Relaxed structures from a DFT study of Rh(cyclo[CCHCHCHCH])(C2H4)2 adsorbed on Rh(211)

They can include metastable forms and reference structures, such as a clean host or a free molecule. Learned potentials proposed many of the starting structures, and made any amorphous part.

A slab (C9H12Rh121), relaxed in rev-vdW-DF2 with the first 60 atoms held:
142
Lattice="13.4753 0 0 -2.6951 13.2031 0 0 0 25" pbc="T T F"
Rh 6.738 0 6
Rh -0.27 1.32 6
Rh 6.199 2.641 6
Rh -0.808 3.961 6
Rh 5.66 5.281 6
Rh -1.347 6.601 6
Rh 5.121 7.922 6
Rh -1.887 9.242 6
Rh 4.582 10.562 6
Rh -2.426 11.883 6
Rh 2.156 0.44 6.778
Rh 8.624 1.76 6.778
Rh 1.617 3.081 6.778
Rh 8.085 4.401 6.778
Rh 1.078 5.721 6.778
Rh 7.546 7.042 6.778
Rh 0.539 8.362 6.778
Rh 7.007 9.682 6.778
Rh 0 11.002 6.778
Rh 6.468 12.323 6.778
Rh 11.05 0.88 7.556
Rh 4.043 2.2 7.556
Rh 10.511 3.521 7.556
Rh 3.504 4.841 7.556
Rh 9.972 6.161 7.556
Rh 2.965 7.482 7.556
Rh 9.433 8.802 7.556
Rh 2.426 10.122 7.556
Rh 8.894 11.443 7.556
Rh 1.887 12.763 7.556
Rh 0 0 8.334
Rh 6.468 1.32 8.334
Rh -0.539 2.641 8.334
Rh 5.929 3.961 8.334
Rh -1.078 5.281 8.334
Rh 5.39 6.601 8.334
Rh -1.617 7.922 8.334
Rh 4.851 9.242 8.334
Rh -2.156 10.562 8.334
Rh 4.312 11.883 8.334
Rh 8.894 0.44 9.112
Rh 1.887 1.76 9.112
Rh 8.355 3.081 9.112
Rh 1.347 4.401 9.112
Rh 7.816 5.721 9.112
Rh 0.808 7.042 9.112
Rh 7.277 8.362 9.112
Rh 0.27 9.682 9.112
Rh 6.738 11.002 9.112
Rh -0.269 12.323 9.112
Rh 4.312 0.88 9.89
Rh 10.78 2.2 9.89
Rh 3.773 3.521 9.89
Rh 10.241 4.841 9.89
Rh 3.234 6.161 9.89
Rh 9.702 7.482 9.89
Rh 2.695 8.802 9.89
Rh 9.163 10.122 9.89
Rh 2.156 11.443 9.89
Rh 8.624 12.763 9.89
Rh 5.64 5.286 10.639
Rh 5.096 7.923 10.647
Rh 4.559 10.558 10.65
Rh 4.024 13.192 10.646
Rh 13.185 1.319 10.664
Rh 6.178 2.639 10.654
Rh 12.65 3.957 10.664
Rh 12.105 6.596 10.662
Rh 11.57 9.239 10.652
Rh 11.03 11.881 10.655
Rh 2.127 0.437 11.4
Rh 8.6 1.763 11.407
Rh 1.598 3.075 11.395
Rh 8.056 4.393 11.406
Rh 1.055 5.714 11.392
Rh 7.522 7.032 11.393
Rh 0.509 8.353 11.396
Rh 6.976 9.678 11.39
Rh -0.032 11.002 11.401
Rh 6.437 12.325 11.395
Rh 11.052 0.906 12.204
Rh 4.038 2.182 12.195
Rh 10.508 3.522 12.203
Rh 3.511 4.824 12.19
Rh 9.983 6.142 12.202
Rh 2.962 7.46 12.202
Rh 9.439 8.797 12.176
Rh 2.419 10.123 12.184
Rh 8.893 11.456 12.177
Rh 1.883 12.78 12.195
Rh 0.006 0.01 13.046
Rh 6.474 1.3 13.006
Rh -0.531 2.65 13.05
Rh 5.919 3.984 13.015
Rh -1.079 5.283 13.046
Rh 5.395 6.62 13.002
Rh -1.614 7.921 13.04
Rh 4.846 9.245 13.034
Rh 11.317 10.565 13.035
Rh 4.304 11.876 13.028
Rh 8.882 0.392 13.677
Rh 1.881 1.774 13.704
Rh 1.321 4.402 13.694
Rh 7.789 5.776 13.675
Rh 0.797 7.035 13.696
Rh 7.257 8.379 13.69
Rh 0.252 9.681 13.694
Rh 6.72 10.989 13.69
Rh -0.276 12.328 13.7
Rh 8.267 3.078 13.761
Rh 3.219 6.17 14.444
Rh 9.637 7.508 14.411
Rh 2.632 8.794 14.414
Rh 9.107 10.116 14.408
Rh 2.096 11.411 14.412
Rh 8.569 12.72 14.412
Rh 4.302 0.904 14.492
Rh 10.686 2.165 14.489
Rh 3.737 3.553 14.474
Rh 10.142 4.846 14.494
Rh 6.255 2.657 15.434
C 8.276 3.097 15.844
C 9.325 2.099 16.202
C 8.884 4.405 16.223
C 4.163 4.651 16.2
H 6.256 5.17 16.206
H 3.988 5.792 16.183
H 4.549 0.339 16.331
H 9.096 1.058 16.434
C 5.581 4.365 16.524
H 8.297 5.286 16.481
C 10.522 2.774 16.612
C 10.248 4.208 16.62
C 4.951 1.363 16.657
H 6.928 0.483 16.854
H 3.422 4.234 16.901
C 6.308 1.352 17.097
H 11.357 2.322 17.149
H 4.21 1.934 17.221
H 10.864 4.931 17.155
H 5.755 4.08 17.574
H 6.583 1.873 18.018

A slab (C9H12Rh121), relaxed in rev-vdW-DF2 with the first 60 atoms held:
142
Lattice="13.4753 0 0 -2.6951 13.2031 0 0 0 25" pbc="T T F"
Rh 6.738 0 6
Rh -0.27 1.32 6
Rh 6.199 2.641 6
Rh -0.808 3.961 6
Rh 5.66 5.281 6
Rh -1.347 6.601 6
Rh 5.121 7.922 6
Rh -1.887 9.242 6
Rh 4.582 10.562 6
Rh -2.426 11.883 6
Rh 2.156 0.44 6.778
Rh 8.624 1.76 6.778
Rh 1.617 3.081 6.778
Rh 8.085 4.401 6.778
Rh 1.078 5.721 6.778
Rh 7.546 7.042 6.778
Rh 0.539 8.362 6.778
Rh 7.007 9.682 6.778
Rh 0 11.002 6.778
Rh 6.468 12.323 6.778
Rh 11.05 0.88 7.556
Rh 4.043 2.2 7.556
Rh 10.511 3.521 7.556
Rh 3.504 4.841 7.556
Rh 9.972 6.161 7.556
Rh 2.965 7.482 7.556
Rh 9.433 8.802 7.556
Rh 2.426 10.122 7.556
Rh 8.894 11.443 7.556
Rh 1.887 12.763 7.556
Rh 0 0 8.334
Rh 6.468 1.32 8.334
Rh -0.539 2.641 8.334
Rh 5.929 3.961 8.334
Rh -1.078 5.281 8.334
Rh 5.39 6.601 8.334
Rh -1.617 7.922 8.334
Rh 4.851 9.242 8.334
Rh -2.156 10.562 8.334
Rh 4.312 11.883 8.334
Rh 8.894 0.44 9.112
Rh 1.887 1.76 9.112
Rh 8.355 3.081 9.112
Rh 1.347 4.401 9.112
Rh 7.816 5.721 9.112
Rh 0.808 7.042 9.112
Rh 7.277 8.362 9.112
Rh 0.27 9.682 9.112
Rh 6.738 11.002 9.112
Rh -0.269 12.323 9.112
Rh 4.312 0.88 9.89
Rh 10.78 2.2 9.89
Rh 3.773 3.521 9.89
Rh 10.241 4.841 9.89
Rh 3.234 6.161 9.89
Rh 9.702 7.482 9.89
Rh 2.695 8.802 9.89
Rh 9.163 10.122 9.89
Rh 2.156 11.443 9.89
Rh 8.624 12.763 9.89
Rh 5.64 5.285 10.644
Rh 5.098 7.919 10.647
Rh 4.56 10.552 10.645
Rh 4.023 13.194 10.643
Rh 13.185 1.319 10.665
Rh 6.177 2.636 10.655
Rh 12.65 3.956 10.665
Rh 12.107 6.594 10.662
Rh 11.567 9.237 10.653
Rh 11.029 11.881 10.654
Rh 2.128 0.439 11.402
Rh 8.596 1.756 11.401
Rh 1.598 3.075 11.399
Rh 8.067 4.39 11.405
Rh 1.056 5.71 11.395
Rh 7.52 7.027 11.395
Rh 0.507 8.356 11.396
Rh 6.976 9.673 11.39
Rh -0.034 10.998 11.397
Rh 6.44 12.322 11.391
Rh 11.057 0.904 12.205
Rh 4.033 2.217 12.211
Rh 10.51 3.517 12.209
Rh 3.511 4.826 12.196
Rh 9.986 6.142 12.206
Rh 2.957 7.482 12.183
Rh 9.433 8.793 12.175
Rh 2.413 10.144 12.199
Rh 8.893 11.454 12.175
Rh 1.882 12.78 12.184
Rh 0.005 0.01 13.045
Rh 6.467 1.299 13.018
Rh -0.528 2.652 13.049
Rh 5.939 3.982 13.004
Rh -1.078 5.279 13.045
Rh 5.382 6.608 13.022
Rh -1.617 7.921 13.04
Rh 4.845 9.242 13.034
Rh 11.314 10.56 13.039
Rh 4.319 11.872 12.995
Rh 8.896 0.38 13.671
Rh 1.888 1.752 13.715
Rh 1.35 4.399 13.702
Rh 7.786 5.767 13.676
Rh 0.79 7.039 13.695
Rh 7.251 8.371 13.69
Rh 0.252 9.684 13.692
Rh 6.723 10.982 13.688
Rh -0.302 12.314 13.694
Rh 8.288 3.048 13.752
Rh 3.165 6.177 14.407
Rh 9.634 7.504 14.413
Rh 2.631 8.791 14.412
Rh 9.106 10.109 14.408
Rh 2.143 11.426 14.445
Rh 8.577 12.713 14.412
Rh 4.276 0.826 14.481
Rh 10.698 2.157 14.501
Rh 3.794 3.509 14.49
Rh 10.131 4.837 14.498
Rh 6.275 2.567 15.397
H 7.322 0.165 15.81
C 8.277 3.015 15.84
C 2.508 13.143 16.136
C 9.369 2.077 16.227
C 8.809 4.36 16.195
H 2.696 11.99 16.154
C 6.488 0.651 16.342
H 5.328 5.026 16.277
H 3.804 3.949 16.425
C 4.942 4.012 16.425
H 8.162 5.213 16.41
H 9.194 1.035 16.496
C 10.523 2.826 16.629
C 10.176 4.244 16.619
H 4.446 0.105 16.922
H 11.383 2.426 17.167
H 10.741 5.001 17.165
C 5.597 3.152 17.348
H 6.748 0.845 17.392
H 5.025 2.35 17.82
H 6.436 3.533 17.934

A slab (C9H12Rh121), relaxed in rev-vdW-DF2 with the first 60 atoms held:
142
Lattice="13.4753 0 0 -2.6951 13.2031 0 0 0 25" pbc="T T F"
Rh 6.738 0 6
Rh -0.27 1.32 6
Rh 6.199 2.641 6
Rh -0.808 3.961 6
Rh 5.66 5.281 6
Rh -1.347 6.601 6
Rh 5.121 7.922 6
Rh -1.887 9.242 6
Rh 4.582 10.562 6
Rh -2.426 11.883 6
Rh 2.156 0.44 6.778
Rh 8.624 1.76 6.778
Rh 1.617 3.081 6.778
Rh 8.085 4.401 6.778
Rh 1.078 5.721 6.778
Rh 7.546 7.042 6.778
Rh 0.539 8.362 6.778
Rh 7.007 9.682 6.778
Rh 0 11.002 6.778
Rh 6.468 12.323 6.778
Rh 11.05 0.88 7.556
Rh 4.043 2.2 7.556
Rh 10.511 3.521 7.556
Rh 3.504 4.841 7.556
Rh 9.972 6.161 7.556
Rh 2.965 7.482 7.556
Rh 9.433 8.802 7.556
Rh 2.426 10.122 7.556
Rh 8.894 11.443 7.556
Rh 1.887 12.763 7.556
Rh 0 0 8.334
Rh 6.468 1.32 8.334
Rh -0.539 2.641 8.334
Rh 5.929 3.961 8.334
Rh -1.078 5.281 8.334
Rh 5.39 6.601 8.334
Rh -1.617 7.922 8.334
Rh 4.851 9.242 8.334
Rh -2.156 10.562 8.334
Rh 4.312 11.883 8.334
Rh 8.894 0.44 9.112
Rh 1.887 1.76 9.112
Rh 8.355 3.081 9.112
Rh 1.347 4.401 9.112
Rh 7.816 5.721 9.112
Rh 0.808 7.042 9.112
Rh 7.277 8.362 9.112
Rh 0.27 9.682 9.112
Rh 6.738 11.002 9.112
Rh -0.269 12.323 9.112
Rh 4.312 0.88 9.89
Rh 10.78 2.2 9.89
Rh 3.773 3.521 9.89
Rh 10.241 4.841 9.89
Rh 3.234 6.161 9.89
Rh 9.702 7.482 9.89
Rh 2.695 8.802 9.89
Rh 9.163 10.122 9.89
Rh 2.156 11.443 9.89
Rh 8.624 12.763 9.89
Rh 6.179 2.646 10.639
Rh 5.635 5.283 10.647
Rh 5.098 7.917 10.65
Rh 4.563 10.551 10.646
Rh 13.189 1.317 10.664
Rh 12.644 3.955 10.662
Rh 12.109 6.598 10.652
Rh 11.569 9.241 10.655
Rh 11.029 11.881 10.664
Rh 4.022 13.201 10.654
Rh 2.137 0.435 11.395
Rh 8.595 1.752 11.406
Rh 1.594 3.073 11.392
Rh 8.061 4.392 11.393
Rh 1.048 5.712 11.397
Rh 7.515 7.037 11.39
Rh 0.507 8.361 11.401
Rh 6.976 9.684 11.395
Rh -0.029 10.999 11.4
Rh 6.444 12.325 11.407
Rh 11.046 0.881 12.203
Rh 4.05 2.184 12.19
Rh 10.522 3.501 12.203
Rh 3.501 4.82 12.202
Rh 9.978 6.157 12.176
Rh 2.958 7.483 12.184
Rh 9.432 8.816 12.177
Rh 2.422 10.139 12.195
Rh 8.896 11.468 12.204
Rh 1.882 12.744 12.195
Rh 0.007 0.01 13.05
Rh 6.458 1.343 13.014
Rh -0.54 2.642 13.046
Rh 5.934 3.979 13.002
Rh -1.075 5.281 13.04
Rh 5.385 6.605 13.034
Rh 11.856 7.925 13.035
Rh 4.843 9.235 13.029
Rh -2.15 10.573 13.046
Rh 4.317 11.862 13.006
Rh 1.86 1.761 13.694
Rh 8.327 3.136 13.675
Rh 1.336 4.394 13.695
Rh 7.796 5.738 13.69
Rh 0.79 7.04 13.694
Rh 7.259 8.348 13.69
Rh 0.264 9.688 13.7
Rh 6.726 10.954 13.677
Rh -0.275 12.337 13.704
Rh 8.806 0.438 13.761
Rh 3.758 3.53 14.444
Rh 10.176 4.867 14.411
Rh 3.171 6.153 14.414
Rh 9.646 7.475 14.408
Rh 2.635 8.771 14.413
Rh 9.108 10.08 14.412
Rh 4.276 0.912 14.474
Rh 10.68 2.205 14.494
Rh 2.146 11.467 14.492
Rh 8.529 12.728 14.489
Rh 6.793 0.018 15.434
C 8.814 0.456 15.844
C 9.424 1.763 16.224
C 4.702 2.016 16.198
H 6.794 2.535 16.195
H 4.526 3.157 16.183
C 7.167 12.659 16.201
H 2.392 10.909 16.332
H 6.936 11.618 16.431
C 6.121 1.73 16.518
H 8.837 2.645 16.483
C 11.06 0.13 16.611
C 10.787 1.564 16.62
C 2.792 11.933 16.658
H 3.963 1.599 16.901
H 4.768 11.053 16.865
C 4.148 11.923 17.103
H 9.198 12.88 17.149
H 11.405 2.286 17.156
H 2.05 12.505 17.219
H 6.299 1.451 17.569
H 4.42 12.448 18.023
